Relaxed structures: amorphous SiO2/HfO2 with an oxide layer of 50% Be and 50% Sc

Each slab has the added oxide between SiO2 below and HfO2 above. Learned potentials melted, quenched and relaxed it. DFT then relaxed only its middle, for up to 12 steps.

A slab (Be4Hf24O106Sc4Si24), relaxed in r2SCAN:
162
Lattice="10.5 0 0 0 10.5 0 0 0 28" pbc="T T F"
O 6.786 10.088 5.176
O 1.712 0.873 5.305
O 9.535 0.22 5.382
O 4.285 0.281 5.37
O 4.627 8.132 5.436
O 7.779 2.079 5.736
O 3.583 2.873 5.728
O 4.343 5.45 5.683
O 2.183 6.984 5.751
Si 5.308 9.598 5.787
Si 8.001 0.454 5.914
Si 3.167 1.306 5.937
Si 0.483 0.132 6.116
Si 3.774 6.914 6.147
O 9.868 6.897 6.061
O 8.024 4.979 6.327
O 0.832 9.074 6.39
Si 4.42 4.039 6.511
Si 0.841 7.464 6.539
Si 7.532 3.424 6.66
O 5.934 3.531 6.718
Si 8.569 6.41 6.95
O 7.524 7.674 7.192
O 5.565 9.463 7.384
O 7.997 10.326 7.444
O 3.092 1.121 7.542
O 0.487 0.898 7.563
O 3.866 6.94 7.792
Si 7.041 9.083 7.946
O 8.294 2.97 8.011
O 3.903 4.361 8.025
O 1.005 6.893 8.063
Si 1.804 0.98 8.508
O 9.058 6.115 8.46
Si 3.947 5.738 8.898
Si 10.345 6.747 9.207
O 1.956 2.362 9.34
O 6.891 8.583 9.496
Si 7.988 2.711 9.584
O 5.365 6.293 9.605
O 1.843 10.267 9.557
O 10.067 8.148 9.96
O 8.722 1.375 10.145
O 2.963 5.558 10.149
O 6.437 2.6 10.157
O 8.532 4.045 10.271
O 0.164 5.663 10.33
Si 6.297 7.347 10.457
Si 1.815 2.654 10.898
Si 9.85 4.483 11.03
O 0.396 3.268 11.062
Si 2.077 10.2 11.163
O 7.214 6.472 11.464
Si 10.028 8.605 11.534
O 3.457 9.602 11.578
Si 8.668 0.8 11.699
O 2.054 1.274 11.748
Si 6.118 2.217 11.712
O 2.985 3.488 11.71
Si 3.114 5.196 11.747
O 5.606 8.188 11.739
O 8.854 9.702 11.696
O 0.889 9.42 11.877
O 4.682 1.552 11.985
O 7.033 0.889 12.094
O 4.519 5.57 12.392
Sc 5.117 9.996 12.433
O 1.802 5.672 12.465
O 9.917 7.389 12.545
O 9.584 1.677 12.636
O 9.486 4.627 12.585
Be 3.409 2.103 12.718
O 6.385 3.406 12.759
Hf 6.037 6.637 13.182
Be 9.673 3.134 13.307
Hf 0.216 5.97 13.639
O 3.227 1.927 14.23
Si 7.022 3.756 14.223
O 8.406 2.969 14.347
O 7.211 5.366 14.292
O 4.515 9.757 14.293
O 0.358 3.59 14.363
O 1.677 7.086 14.679
O 4.492 7.071 14.741
O 7.034 7.842 14.663
O 2.925 4.857 14.974
Sc 2.681 10.477 15.086
O 9.665 6.623 15.249
Si 3.087 6.425 15.251
Be 8.044 6.699 15.381
O 1.112 1.211 15.543
Hf 2.071 3.134 15.524
O 6.095 3.355 15.488
Hf 9.706 2.341 15.85
Hf 5.679 8.847 15.775
O 6.389 0.153 16.201
O 1.511 9.356 16.312
O 9.393 0.539 16.528
Hf 5.277 1.754 16.497
Be 0.448 0.101 16.614
Hf 0.623 7.435 16.563
O 3.74 0.301 16.771
O 2.776 6.761 16.842
O 3.558 2.958 16.853
O 7.645 6.352 16.893
O 8.493 3.402 17.026
O 0.586 3.201 17.088
O 9.688 8.505 17.375
Hf 6.939 4.565 17.54
O 5.151 8.061 17.468
O 0.092 6.191 18.013
O 5.822 2.718 18.109
O 0.682 0.279 18.242
O 5.207 5.277 18.272
Hf 2.567 10.466 18.429
Hf 8.867 7.032 18.539
Hf 3.933 6.934 18.566
Sc 9.151 10.391 18.56
Sc 9.668 3.39 18.728
Hf 3.968 3.579 18.73
O 8.607 1.753 19.12
O 8.137 5.032 19.092
O 2.819 8.603 19.108
O 2.982 1.78 19.171
O 2.851 5.183 19.154
O 8.057 8.75 19.208
O 4.167 3.455 20.787
O 9.418 3.451 20.784
O 9.417 6.95 20.784
O 4.168 6.954 20.786
O 9.416 10.45 20.785
O 4.167 10.452 20.787
O 1.639 3.451 20.983
O 6.89 3.45 20.981
O 1.639 6.953 20.981
O 6.888 6.95 20.98
O 1.639 10.453 20.982
O 6.888 10.451 20.98
Hf 2.751 1.702 21.27
Hf 8.001 1.701 21.266
Hf 2.752 5.204 21.27
Hf 8.002 5.201 21.267
Hf 2.753 8.703 21.269
Hf 8.001 8.701 21.267
Hf 0.164 3.45 22.37
Hf 5.416 3.451 22.372
Hf 0.164 6.95 22.37
Hf 5.415 6.95 22.37
Hf 0.166 10.45 22.371
Hf 5.416 10.45 22.371
O 4.118 1.704 22.745
O 9.367 1.704 22.742
O 4.118 5.207 22.746
O 9.368 5.202 22.743
O 4.119 8.704 22.745
O 9.368 8.701 22.742
O 1.31 1.7 22.794
O 6.56 1.7 22.793
O 1.309 5.201 22.792
O 6.56 5.2 22.792
O 1.31 8.701 22.794
O 6.561 8.7 22.79

A slab (Be4Hf24O106Sc4Si24), relaxed in r2SCAN:
162
Lattice="10.5 0 0 0 10.5 0 0 0 28" pbc="T T F"
O 10.209 9.089 5.324
O 7.659 10.104 5.315
O 9.969 1.146 5.412
O 5.818 1.536 5.429
O 5.078 9.391 5.389
O 4.571 6.675 5.506
O 2.568 8.235 5.525
O 1.618 2.688 5.675
Si 9.177 10.267 5.845
Si 6.171 0 5.891
O 4.926 4.071 5.876
O 2.42 5.132 5.916
Si 4.148 8.184 5.979
Si 1.2 8.951 6.039
O 7.561 3.459 6.064
O 1.77 10.483 6.051
Si 0.911 1.338 6.181
Si 6.017 2.934 6.269
Si 4.015 5.354 6.294
Si 1.333 4.062 6.51
O 10.188 4.301 6.516
Si 8.727 3.839 7.153
O 0.701 8.116 7.343
O 6.209 0.022 7.521
O 9.097 10.41 7.485
O 4.386 8.223 7.602
O 0.667 1.459 7.781
O 5.759 2.565 7.839
O 4.184 5.686 7.903
O 1.819 3.884 8.031
O 8.077 5.046 8.015
O 8.884 2.545 8.127
Si 9.695 1.157 8.371
Si 5.887 1.155 8.63
Si 4.749 7.035 8.662
O 6.361 6.863 8.872
Si 0.97 7.788 8.878
O 0.987 6.159 9.003
O 4.35 0.85 9.135
Si 1.464 4.659 9.412
Si 7.495 5.769 9.356
O 2.224 8.644 9.412
O 10.261 8.294 9.845
O 9.996 1.098 9.96
O 6.769 1.271 9.985
O 4.188 7.13 10.124
O 0.461 3.621 10.186
O 8.655 6.479 10.182
O 2.667 4.942 10.448
Si 3.589 0.919 10.537
O 2.153 1.616 10.492
O 7.049 4.651 10.474
Si 0.579 2.072 10.725
Si 9.257 7.727 11.009
Si 2.254 8.889 11.033
Si 3.341 6.224 11.164
O 3.576 9.905 11.233
Si 6.299 1.538 11.53
O 8.106 8.71 11.505
O 4.628 1.585 11.629
O 1.056 9.757 11.56
O 2.369 7.422 11.737
Si 7.479 4.346 12.036
O 6.802 2.865 12.226
Be 6.91 9.177 12.248
O 0.232 2.036 12.309
O 4.289 5.663 12.275
O 10.039 7.105 12.327
O 6.576 0.232 12.44
O 8.96 4.187 12.668
O 5.62 8.5 12.913
O 6.862 5.511 13.026
Be 10.229 3.395 13.076
Sc 4.642 10.257 13.22
Sc 0.731 0.036 13.292
Hf 5.197 6.635 13.726
Si 10.394 7.528 13.86
O 2.698 9.799 13.863
O 10.169 9.115 14.025
O 0.565 3.779 14.303
O 3.58 2.334 14.503
O 1.294 7.051 14.551
O 4.016 5.2 14.861
Sc 7.906 5.408 14.869
O 3.76 7.63 14.914
O 0.905 1.02 15.014
O 9.439 6.785 15.033
Be 2.76 6.362 15.133
O 6.786 3.746 15.178
O 6.485 6.736 15.28
Si 3.276 9.15 15.253
O 4.685 10.031 15.339
Hf 1.773 2.746 15.361
Hf 4.789 3.456 15.549
O 8.747 1.515 16.075
O 2.172 6.049 16.567
O 2.315 9.144 16.564
Hf 10.272 0.532 16.704
Hf 0.3 7.004 16.663
O 5.869 1.935 16.798
Sc 7.628 2.885 16.837
O 10.028 9.069 16.942
O 3.304 3.329 16.967
O 7.238 8.901 16.951
O 7.64 5.277 17.076
O 1.093 2.024 17.231
O 10.33 5.188 17.287
Hf 6.149 6.997 17.263
Hf 5.78 10.414 17.264
O 4.779 5.603 17.738
O 4.765 8.488 17.689
O 4.037 0.429 18.179
Hf 2.926 5.371 18.237
Hf 2.638 1.908 18.452
O 9.676 7.269 18.473
Hf 8.548 9.038 18.475
Hf 3.013 9.072 18.481
O 9.342 0.529 18.593
Hf 8.892 5.408 18.613
O 8.573 3.282 18.762
O 2.155 7.207 18.878
O 6.846 10.471 18.939
O 1.692 0.12 18.953
O 7.214 7.13 18.963
O 2 3.736 19.054
Be 9.146 1.899 19.341
O 0.035 1.904 20.541
O 5.285 1.906 20.545
O 0.04 5.407 20.544
O 5.288 5.404 20.544
O 0.038 8.908 20.544
O 5.288 8.907 20.546
O 2.563 1.906 20.743
O 7.814 1.905 20.741
O 2.567 5.404 20.742
O 7.816 5.405 20.739
O 2.566 8.906 20.742
O 7.815 8.905 20.748
Hf 1.453 0.154 21.027
Hf 6.703 0.155 21.031
Hf 1.453 3.655 21.028
Hf 6.702 3.655 21.028
Hf 1.455 7.155 21.028
Hf 6.704 7.155 21.03
Hf 4.038 1.905 22.132
Hf 9.29 1.904 22.129
Hf 4.041 5.403 22.131
Hf 9.289 5.404 22.129
Hf 4.04 8.905 22.131
Hf 9.293 8.904 22.132
O 0.088 0.156 22.501
O 5.336 0.157 22.503
O 0.085 3.655 22.499
O 5.336 3.654 22.501
O 0.087 7.156 22.5
O 5.337 7.153 22.502
O 2.895 0.155 22.554
O 8.146 0.157 22.556
O 2.894 3.655 22.557
O 8.144 3.655 22.552
O 2.896 7.156 22.553
O 8.146 7.152 22.556

A slab (Be4Hf24O106Sc4Si24), relaxed in r2SCAN:
162
Lattice="10.5 0 0 0 10.5 0 0 0 29" pbc="T T F"
O 7.376 3.233 5.359
O 6.539 0.26 5.767
Si 7.037 1.801 6.144
O 9.09 5.178 6.259
O 6.461 5.6 6.313
Si 7.638 4.477 6.4
O 8.537 1.467 6.672
O 10.352 9.984 6.729
O 4.227 7.091 6.773
O 6.605 8.215 6.832
O 5.668 2.308 6.884
O 0.634 2.072 6.952
O 10.481 7.232 6.987
Si 6.073 9.755 6.984
Si 5.798 6.813 7.142
O 4.453 9.65 7.121
Si 9.944 0.983 7.259
O 3.15 3.108 7.349
O 2.06 8.692 7.254
O 0.946 4.693 7.361
Si 10.15 5.696 7.385
Si 0.469 8.68 7.505
Si 3.575 8.362 7.591
Si 1.544 3.213 7.69
O 7.687 3.846 7.898
Si 4.573 2.698 8.01
O 6.627 10.364 8.4
O 5.784 6.479 8.75
O 9.738 0.863 8.859
O 5.279 3.87 8.925
O 9.519 5.755 8.878
O 4.537 1.378 8.966
O 0.088 8.867 9.086
O 3.736 7.984 9.18
O 1.504 2.949 9.278
Si 6.876 3.673 9.283
Si 5.978 0.838 9.531
O 6.964 2.132 9.746
Si 4.774 6.995 9.924
Si 10.225 10.227 9.893
O 7.577 4.666 10.317
Si 8.803 5.738 10.331
O 1.061 0.446 10.519
Si 1.137 2.091 10.634
O 3.83 5.89 10.644
O 8.979 9.893 10.835
O 6.261 0.037 10.912
O 8.127 7.086 10.904
O 5.632 7.66 11.099
O 10.148 2.459 11.201
O 10.008 5.439 11.361
O 2.331 2.434 11.675
Si 7.664 10.246 11.717
Si 6.971 7.458 11.993
Si 3.39 5.674 12.176
O 1.805 5.529 12.376
Si 9.137 2.341 12.482
O 8.142 1.05 12.553
O 4.074 4.264 12.643
Si 0.289 5.995 12.645
O 7.346 8.922 12.61
O 8.28 3.667 12.7
Si 3.395 2.764 12.849
O 4.522 1.673 13.101
O 3.866 6.921 13.114
O 6.776 6.329 13.16
O 0.037 7.467 13.242
O 10.134 2.316 13.786
Be 8.934 4.338 13.873
O 10.153 5.282 14.043
O 2.533 2.892 14.258
Be 5.18 1.677 14.477
Hf 6.239 5.073 14.619
Be 10.108 6.845 14.587
Si 3.735 7.09 14.726
Hf 0.98 1.669 15.028
O 0.838 10.242 14.954
O 5.355 3.178 15.095
O 8.048 4.301 15.141
O 4.142 5.579 15.23
O 2.247 7.443 15.191
O 4.684 8.311 15.272
O 5.236 0.488 15.474
Sc 3.666 3.686 15.959
O 10.046 7.4 16.034
Si 4.571 9.69 16.132
O 6.463 6.207 16.169
Hf 1.167 8.727 16.153
O 10.114 1.91 16.51
O 2.208 2.302 16.639
O 2.986 9.906 16.564
Sc 9.044 3.652 16.675
O 0.284 4.574 17.539
O 5.162 9.631 17.68
O 7.911 2.341 17.831
O 4.628 4.407 17.752
Sc 9.949 6.385 17.88
O 0.78 10.195 17.876
O 8.016 10.203 17.944
Hf 2.707 0.982 18.049
O 8.077 5.054 17.956
Hf 5.913 6.025 18.029
O 1.362 7.403 18.042
O 4.496 1.783 18.065
Hf 9.563 0.959 18.202
Sc 6.31 0.957 18.263
O 4.168 7.031 18.303
Be 2.743 6.674 18.995
O 6.471 7.664 19.213
O 9.609 7.856 19.233
O 2.458 2.564 19.393
O 9.847 2.563 19.415
Hf 0.911 3.961 19.402
Hf 4.466 3.399 19.451
Hf 7.924 3.714 19.489
Hf 4.537 8.705 19.457
Hf 1.004 8.843 19.502
Hf 7.958 8.964 19.521
O 6.262 2.462 19.724
O 2.585 5.204 19.748
O 2.808 10.265 19.724
O 6.167 4.972 19.863
O 6.199 10.204 19.942
O 9.775 5.127 19.955
O 9.729 10.313 19.961
O 2.715 7.842 20.062
O 0.97 3.919 21.564
O 4.464 3.919 21.563
O 7.967 3.924 21.558
O 0.964 9.17 21.561
O 4.473 9.171 21.559
O 7.963 9.172 21.561
O 7.967 1.2 21.746
O 0.966 1.195 21.761
O 4.469 1.195 21.755
O 0.969 6.444 21.757
O 4.467 6.447 21.753
O 7.966 6.447 21.754
Hf 2.716 0.082 22.044
Hf 6.219 0.079 22.044
Hf 9.714 0.082 22.045
Hf 2.717 5.33 22.049
Hf 6.216 5.331 22.044
Hf 9.716 5.333 22.044
Hf 0.966 2.668 23.148
Hf 4.468 2.664 23.146
Hf 7.966 2.666 23.14
Hf 0.967 7.916 23.144
Hf 4.468 7.916 23.144
Hf 7.966 7.917 23.145
O 2.716 3.958 23.523
O 6.215 3.957 23.514
O 9.715 3.96 23.516
O 2.717 9.209 23.513
O 6.216 9.208 23.52
O 9.711 9.209 23.517
O 2.718 1.517 23.572
O 6.221 1.515 23.569
O 9.712 1.518 23.572
O 2.718 6.768 23.572
O 6.215 6.766 23.571
O 9.716 6.768 23.57

A slab (Be4Hf24O106Sc4Si24), relaxed in r2SCAN:
162
Lattice="10.5 0 0 0 10.5 0 0 0 28" pbc="T T F"
O 6.931 1.698 5.083
O 6.355 4.455 5.313
O 7.755 9.486 5.308
O 8.863 3.273 5.432
O 6.727 7.056 5.583
Si 7.271 3.165 5.727
O 9.401 7.14 5.67
Si 6.895 0.259 5.885
O 0.881 2.665 5.92
O 5.298 10.439 5.887
O 4.234 6.1 5.997
Si 8.002 7.991 5.969
Si 5.842 5.8 6.128
O 1.516 6.285 6.136
O 3.029 1.208 6.505
O 3.01 3.944 6.528
Si 10.006 3.238 6.57
Si 2.876 5.554 6.721
Si 10.464 6.344 6.677
Si 2.219 2.569 6.839
O 10.113 4.796 7.015
Si 4.367 0.51 7.091
O 7.133 3.147 7.34
O 7.339 0.576 7.444
O 8.03 8.326 7.554
O 6.109 5.636 7.715
O 9.803 2.257 7.888
O 5.075 1.674 7.993
O 10.271 7.116 8.1
O 4.183 9.731 8.053
Si 6.678 1.872 8.211
O 2.779 5.827 8.321
O 1.797 2.549 8.419
Si 8.895 7.682 8.759
Si 0.359 2.231 9.132
Si 6.417 5.906 9.281
O 7.859 6.647 9.444
Si 3.761 9.396 9.56
O 7.077 2.017 9.713
Si 3.422 6.491 9.688
O 5.035 6.64 9.678
O 2.871 8.042 9.718
O 9.257 8.867 9.795
O 0.549 0.784 9.883
O 3.092 0.281 10.058
O 10.489 3.278 10.338
O 6.58 4.694 10.349
O 5.1 9.144 10.388
Si 1.811 0.689 10.92
O 3.104 5.638 11.039
O 8.539 0.614 11.249
Si 7.198 1.544 11.229
Si 8.721 9.495 11.168
O 7.323 8.821 11.611
O 1.856 2.125 11.686
Si 5.853 9.487 11.74
O 5.996 0.612 11.755
Si 0.616 3.209 11.859
Si 6.999 4.503 11.915
O 7.113 2.864 12.129
O 1.793 10.067 12.075
O 9.759 9.085 12.328
O 1.204 4.631 12.383
O 8.446 5.063 12.379
Si 2.782 5.053 12.543
O 5.919 5.152 12.934
O 10.122 2.708 13.024
O 5.155 8.986 13.076
O 3.558 3.792 13.208
O 3.067 6.249 13.665
Si 1.928 10.123 13.68
O 1.421 8.6 14.144
O 3.295 0.283 14.196
Sc 8.855 4.888 14.234
Hf 9.746 9.246 14.181
O 0.588 0.36 14.26
Be 2.621 7.578 14.314
Be 7.306 1.483 14.503
Sc 4.09 2.315 14.516
O 8.536 0.399 14.555
O 5.821 1.097 14.566
Sc 5.057 5.626 14.59
O 9.13 7.34 14.627
O 7.921 2.934 14.789
Hf 9.927 1.996 14.896
Hf 5.155 9.697 14.935
O 3.688 8.269 15.196
O 7.218 5.806 15.327
O 6.833 8.561 15.274
O 10.303 3.991 15.428
O 4.834 3.952 15.604
Si 7.792 7.311 15.596
O 3.321 1.881 16.379
O 0.748 1.73 16.463
Sc 7.295 3.444 16.761
O 5.005 6.802 16.866
O 8.9 2.152 17.056
O 2.042 6.841 17.085
O 8.482 7.607 17.074
O 5.86 2.015 17.158
Hf 3.501 8.191 17.242
O 4.776 9.88 17.154
Hf 0.038 3.569 17.419
Hf 4.247 3.404 17.518
O 8.749 4.749 17.489
O 2.088 3.865 17.586
Be 8.412 9.027 17.728
Hf 2.079 1.187 17.832
O 1.948 9.655 17.871
O 9.812 9.699 17.91
O 6.082 4.415 17.977
Be 0.602 8.904 18.267
O 7.402 10.042 18.25
Hf 5.706 0.676 18.535
Hf 8.97 0.942 18.669
Hf 2.092 5.704 18.693
Hf 5.501 6.138 18.668
Hf 9.141 6.276 18.676
O 3.844 1.828 18.949
O 0.231 4.957 18.939
O 0.318 1.97 18.992
O 3.888 4.838 18.967
O 3.788 7.417 19.134
O 0.283 7.56 19.055
O 7.31 1.943 19.223
O 7.299 7.029 19.2
O 2.054 0.845 20.79
O 5.557 0.846 20.789
O 9.052 0.839 20.787
O 2.048 6.094 20.787
O 5.555 6.096 20.784
O 9.057 6.089 20.785
O 2.055 3.37 20.978
O 5.554 3.372 20.975
O 9.054 3.365 20.981
O 2.054 8.62 20.979
O 5.554 8.622 20.976
O 9.056 8.616 20.978
Hf 0.304 2.251 21.27
Hf 3.804 2.255 21.27
Hf 7.303 2.252 21.271
Hf 0.303 7.5 21.271
Hf 3.803 7.506 21.268
Hf 7.303 7.503 21.266
Hf 2.054 4.838 22.369
Hf 5.554 4.839 22.366
Hf 9.054 4.837 22.37
Hf 2.054 10.087 22.371
Hf 5.555 10.088 22.369
Hf 9.054 10.085 22.369
O 0.302 0.877 22.741
O 3.804 0.879 22.741
O 7.304 0.879 22.745
O 0.301 6.127 22.746
O 3.802 6.13 22.737
O 7.303 6.13 22.737
O 0.305 3.686 22.796
O 3.805 3.689 22.796
O 7.301 3.689 22.796
O 0.305 8.936 22.797
O 3.805 8.938 22.797
O 7.303 8.937 22.793

A slab (Be4Hf24O106Sc4Si24), relaxed in r2SCAN:
162
Lattice="10.5 0 0 0 10.5 0 0 0 28" pbc="T T F"
O 0.493 5.216 5.042
O 2.573 7.153 5.229
O 10.473 7.84 5.484
O 10.097 2.412 5.645
Si 1.056 6.641 5.667
O 5.292 7.533 5.749
O 3.752 9.564 5.782
O 7.954 8.522 5.895
Si 0.107 3.94 6.034
O 7.368 5.939 6.109
Si 3.743 7.962 6.082
O 5.491 1.182 6.248
Si 6.806 7.455 6.365
Si 9.496 8.738 6.437
O 10.063 10.273 6.372
O 2.925 1.389 6.52
Si 4.159 0.345 6.674
O 1.523 3.655 6.738
O 8.011 1.134 6.781
Si 9.605 1.288 6.753
O 6.892 3.44 6.902
O 9.396 4.462 6.971
Si 7.82 4.749 7.135
Si 6.64 1.864 7.179
O 1.114 6.364 7.259
Si 2.595 2.684 7.411
O 3.295 7.754 7.646
O 3.906 3.559 7.73
O 6.683 7.696 7.977
O 9.544 8.254 7.998
O 10.08 1.79 8.247
O 5.128 5.672 8.198
O 4.412 10.347 8.21
Si 2.109 6.927 8.391
O 6.284 1.548 8.744
O 7.615 5.301 8.653
O 2.072 2.208 8.847
Si 4.027 4.717 8.851
Si 6.416 6.373 8.861
O 2.72 5.618 9.152
Si 5.389 0.358 9.396
O 1.205 7.795 9.403
Si 0.591 2.052 9.462
Si 10.074 7.941 9.541
O 6.223 9.588 9.976
O 4.619 4.072 10.194
O 9.375 6.664 10.218
O 0.018 3.304 10.279
O 6.424 6.91 10.397
O 0.833 0.849 10.519
O 4.566 0.997 10.613
O 9.768 9.146 10.611
O 4.142 8.206 10.915
Si 5.717 8.356 10.903
Sc 8.155 5.712 11.383
Si 4.792 4.286 11.802
Si 0.014 3.692 11.883
Si 1.189 1.016 12.076
O 6.339 4.699 12.11
O 1.071 4.819 12.104
Be 2.252 5.713 12.118
Si 9.548 9.612 12.142
Si 4.28 1.294 12.16
Be 3.367 7.948 12.191
O 8.474 0.28 12.293
O 8.974 4.069 12.254
O 3.73 5.325 12.334
O 2.742 0.913 12.438
O 2.062 7.23 12.415
O 6.264 8.545 12.424
O 4.59 2.821 12.519
O 0.468 2.321 12.689
O 0.475 10.248 12.831
O 5.226 0.333 13.105
O 9.268 8.466 13.222
O 8.142 6.255 13.322
O 3.894 8.492 13.614
Si 5.306 9.223 13.569
Sc 7.46 0.594 13.926
Hf 7.318 4.316 13.967
O 7.234 2.423 14.203
Si 9.186 7.161 14.201
O 0.152 6.606 14.45
Sc 1.939 7.357 14.372
O 6.252 9.43 14.867
Sc 0.434 0.293 15.024
O 5.779 5.076 15.225
O 1.806 1.662 15.334
O 1.54 9.158 15.338
O 8.802 10.444 15.41
O 8.453 4.736 15.535
Be 4.236 4.907 15.53
O 3.033 5.954 15.47
O 8.489 7.574 15.638
Hf 7.54 9.188 16.459
O 3.694 3.88 16.701
Hf 7.236 5.483 16.817
O 0.636 0.389 17.135
O 0.857 7.236 17.126
O 6.388 7.42 17.101
Hf 2.197 2.113 17.169
O 1.038 3.897 17.186
O 6.649 0.555 17.264
O 6.61 3.605 17.341
Hf 2.262 5.633 17.316
Hf 1.962 9.129 17.277
O 3.35 0.077 17.416
O 3.354 7.749 17.604
Be 7.19 2.132 17.819
O 8.873 9.108 18.137
O 8.801 2.159 18.218
O 8.91 5.593 18.166
Hf 5.028 0.467 18.509
Hf 4.914 3.815 18.49
Hf 10.011 7.304 18.536
Hf 9.848 0.426 18.607
O 3.727 2.176 18.613
Hf 10.081 3.864 18.553
Hf 5.017 7.263 18.572
O 3.694 5.508 18.685
O 0.786 2.091 19.022
O 6.177 5.583 18.994
O 0.816 9.099 19.045
O 6.19 2.094 19.132
O 0.806 5.606 19.084
O 5.741 9.125 19.067
O 4.903 0.357 20.685
O 10.153 0.354 20.681
O 4.903 3.86 20.688
O 10.154 3.855 20.677
O 4.902 7.356 20.688
O 10.152 7.354 20.678
O 2.183 0.353 20.885
O 7.432 0.353 20.871
O 2.184 3.852 20.881
O 7.433 3.853 20.873
O 2.183 7.355 20.883
O 7.429 7.351 20.879
Hf 1.07 2.103 21.167
Hf 6.318 2.102 21.163
Hf 1.07 5.603 21.163
Hf 6.316 5.601 21.171
Hf 1.069 9.102 21.166
Hf 6.318 9.103 21.165
Hf 3.657 0.353 22.273
Hf 8.903 0.351 22.263
Hf 3.655 3.853 22.274
Hf 8.906 3.85 22.262
Hf 8.906 7.349 22.264
Hf 3.655 7.353 22.275
O 4.953 2.106 22.639
O 10.201 2.106 22.637
O 4.952 5.604 22.649
O 10.201 5.6 22.634
O 4.954 9.105 22.644
O 10.202 9.099 22.637
O 2.51 2.103 22.698
O 7.759 2.1 22.686
O 2.51 5.604 22.694
O 7.76 5.599 22.692
O 2.511 9.104 22.698
O 7.761 9.104 22.687

A slab (Be4Hf24O106Sc4Si24), relaxed in r2SCAN:
162
Lattice="10.5 0 0 0 10.5 0 0 0 28" pbc="T T F"
O 1.396 0.926 5.152
O 4.021 1.155 5.194
O 2.792 8.955 5.199
O 6.609 2.054 5.347
O 0.823 3.657 5.457
Si 2.76 0.124 5.612
O 9.337 1.757 5.599
O 4.261 6.503 5.649
O 4.731 3.863 5.722
Si 0.438 2.083 5.842
Si 5.057 2.26 5.88
O 1.676 6.366 6.046
Si 2.963 7.455 6.03
O 9.622 5.495 6.259
Si 7.914 2.068 6.353
Si 0.707 5.04 6.396
Si 5.08 5.308 6.447
O 6.716 5.609 6.46
Si 8.201 5.135 7.029
O 8.079 3.522 7.057
O 2.84 0.066 7.231
O 0.707 1.94 7.424
O 7.493 1.018 7.543
O 5.08 1.998 7.493
O 3.342 8.028 7.507
O 5.368 9.921 7.806
O 1.086 4.467 7.908
O 4.499 5.243 7.976
Si 3.788 9.513 8
Si 6.01 0.874 8.222
O 8.447 5.785 8.486
Si 0.792 3.009 8.627
O 0.52 8.271 9.044
O 9.841 3.453 9.279
O 2.567 6.296 9.447
Si 4.074 5.687 9.511
O 3.554 9.668 9.565
Si 9.352 4.981 9.655
O 5.674 1.011 9.798
O 1.782 2.529 9.797
Si 1.228 7.004 9.89
O 0.11 5.894 10.056
O 4.915 6.894 10.245
O 0.992 0.142 10.283
O 4.047 4.311 10.42
Si 0.405 9.17 10.417
Si 4.547 0.056 10.527
Si 1.869 1.352 10.916
O 8.626 4.843 11.058
O 3.407 0.964 11.242
O 1.347 8.037 11.206
O 9.553 9.167 11.317
O 5.423 9.442 11.263
O 6.2 4.659 11.588
Si 4.972 7.89 11.574
Si 4.759 4.043 11.879
O 1.21 1.773 12.328
Si 7.632 4.643 12.282
O 3.557 8.067 12.302
O 5.011 2.586 12.604
O 6.036 7.382 12.628
O 1.491 5.926 12.843
Si 9.697 8.952 12.95
O 3.909 4.883 12.963
O 7.882 3.34 13.183
O 0.546 9.884 13.345
Be 2.42 4.905 13.387
O 7.795 5.812 13.385
Be 0.057 5.944 13.358
O 10.327 7.52 13.396
Hf 2.044 7.918 13.48
Si 0.445 1.043 13.581
O 9.404 1.31 13.612
Be 8.049 1.899 13.64
O 8.312 9.157 13.677
Si 5.447 2.321 14.186
O 10.033 4.752 14.191
Hf 7.105 7.638 14.242
O 6.737 1.276 14.295
O 5.857 3.77 14.825
O 2.317 4.228 14.782
O 3.136 6.881 14.781
O 2.769 9.52 14.831
O 1.161 1.625 14.942
O 4.219 1.677 15.027
O 6.008 9.168 14.995
Sc 7.984 4.647 15.075
Sc 4.232 5.093 15.057
Be 6.862 10.452 15.276
Hf 0.543 3.687 15.517
O 5.767 6.503 15.523
O 8.611 6.874 15.579
Sc 4.295 8.321 15.641
Hf 2.863 0.632 16.012
O 9.035 3.24 16.15
O 0.367 8.335 16.276
Si 9.946 7.016 16.441
O 0.352 5.631 16.521
O 7.626 0.007 16.606
O 4.168 9.955 17.015
O 4.353 4.529 17.065
O 7.491 5.058 17.08
O 1.126 0.253 17.383
O 4.243 7.396 17.481
O 0.915 3.401 17.551
Hf 5.774 5.97 17.598
O 3.085 1.897 17.97
Hf 8.365 3.507 18.028
O 9.669 7.134 18.084
Hf 0.755 8.844 18.218
O 6.808 2.271 18.281
Hf 7.76 0.506 18.424
Hf 0.943 5.4 18.526
O 1.74 7.169 18.46
Hf 1.03 1.734 18.645
O 9.481 1.781 18.6
Hf 4.293 3.364 18.63
O 6.417 7.506 18.718
Hf 4.439 8.939 18.676
O 9.423 9.507 19.15
O 2.656 4.424 19.215
O 5.893 4.62 19.185
O 9.617 4.672 19.198
O 2.572 9.585 19.223
O 6.142 9.993 19.21
Sc 8.19 7.584 19.31
O 0.858 0.815 20.811
O 4.367 0.815 20.813
O 7.857 0.816 20.814
O 0.862 6.067 20.811
O 4.366 6.064 20.812
O 7.86 6.066 20.812
O 0.862 3.536 21
O 4.364 3.534 21.002
O 7.866 3.536 21.004
O 0.858 8.787 21.014
O 4.361 8.786 21.011
O 7.856 8.785 21.013
Hf 2.614 4.65 21.289
Hf 6.114 4.652 21.289
Hf 9.613 4.65 21.29
Hf 2.609 9.898 21.295
Hf 6.109 9.902 21.3
Hf 9.606 9.899 21.297
Hf 0.86 2.063 22.394
Hf 4.362 2.063 22.396
Hf 7.862 2.064 22.398
Hf 0.858 7.309 22.4
Hf 4.36 7.31 22.4
Hf 7.856 7.31 22.401
O 2.61 0.764 22.767
O 6.11 0.767 22.777
O 9.607 0.764 22.77
O 2.611 3.206 22.814
O 6.112 3.21 22.815
O 9.614 3.208 22.82
O 2.609 6.01 22.767
O 6.111 6.013 22.771
O 9.61 6.012 22.769
O 2.61 8.453 22.823
O 6.107 8.457 22.829
O 9.606 8.454 22.825
